Relaxed crystal structures

InAl2N3 (P63mc), no spin, relaxed in r2SCAN:
{"group": "P6_3mc", "cell": {"a": 3.238, "c": 15.929}, "sites": [["In", "2b", "1/3", "2/3", 0], ["Al", "2b", "1/3", "2/3", 0.6725], ["Al", "2b", "1/3", "2/3", 0.3263], ["N", "2b", "1/3", "2/3", 0.1374], ["N", "2b", "1/3", "2/3", 0.7907], ["N", "2b", "1/3", "2/3", 0.4433]]}

KAlSe2 (I4/mcm), relaxed in r2SCAN:
{"group": "I4/mcm", "cell": {"a": 8.076, "c": 6.426}, "sites": [["K", "4a", 0, 0, 0.25], ["Al", "4b", 0, 0.5, 0.25], ["Se", "8h", 0.1582, 0.6582, 0]]}
